Relaxed crystal structures

YCuSn (P63mc), relaxed in PBE:
{"group": "P6_3mc", "cell": {"a": 4.546, "c": 7.308}, "sites": [["Y", "2a", 0, 0, 0], ["Cu", "2b", "1/3", "2/3", 0.8211], ["Sn", "2b", "1/3", "2/3", 0.2306]]}

TiCuSn (P63mc), relaxed in PBE:
{"group": "P6_3mc", "cell": {"a": 4.413, "c": 6.092}, "sites": [["Ti", "2a", 0, 0, 0], ["Cu", "2b", "1/3", "2/3", 0.7908], ["Sn", "2b", "1/3", "2/3", 0.2439]]}

Cu5Sn2Te7 (C2), relaxed in PBE:
{"group": "C2", "cell": {"a": 13.735, "b": 6.131, "c": 9.699, "beta": 97.95}, "sites": [["Cu", "2a", 0, 0, 0], ["Cu", "4c", 0.2854, -0.0002, 0.8579], ["Sn", "4c", 0.5737, 0.0104, 0.7233], ["Cu", "4c", 0.8539, -0.0043, 0.5743], ["Te", "2b", 0, 0.2141, 0.5], ["Te", "4c", 0.1484, 0.2309, 0.9458], ["Te", "4c", 0.4165, 0.2695, 0.7928], ["Te", "4c", 0.725, 0.2712, 0.6379]]}

CaCuSn (P63/mmc), relaxed in PBE:
{"group": "P6_3/mmc", "cell": {"a": 4.625, "c": 7.396}, "sites": [["Ca", "2a", 0, 0, 0], ["Cu", "2c", "1/3", "2/3", 0.25], ["Sn", "2d", "1/3", "2/3", 0.75]]}

BaCuSn3 (I4mm), relaxed in PBE:
{"group": "I4mm", "cell": {"a": 4.982, "c": 11.103}, "sites": [["Ba", "2a", 0, 0, 0], ["Cu", "2a", 0, 0, 0.6494], ["Sn", "2a", 0, 0, 0.411], ["Sn", "4b", 0, 0.5, 0.2486]]}

KCuSn3 (I4mm), relaxed in PBE:
{"group": "I4mm", "cell": {"a": 4.845, "c": 11.602}, "sites": [["K", "2a", 0, 0, 0], ["Cu", "2a", 0, 0, 0.6349], ["Sn", "2a", 0, 0, 0.4069], ["Sn", "4b", 0, 0.5, 0.2416]]}

ScCuSn (F-43m), no spin, relaxed in PBE:
{"group": "F-43m", "cell": {"a": 6.24}, "sites": [["Sc", "4b", 0.5, 0.5, 0.5], ["Cu", "4c", 0.25, 0.25, 0.25], ["Sn", "4a", 0, 0, 0]]}

LuCuSn (F-43m), no spin, relaxed in PBE:
{"group": "F-43m", "cell": {"a": 6.395}, "sites": [["Lu", "4b", 0.5, 0.5, 0.5], ["Cu", "4c", 0.25, 0.25, 0.25], ["Sn", "4a", 0, 0, 0]]}
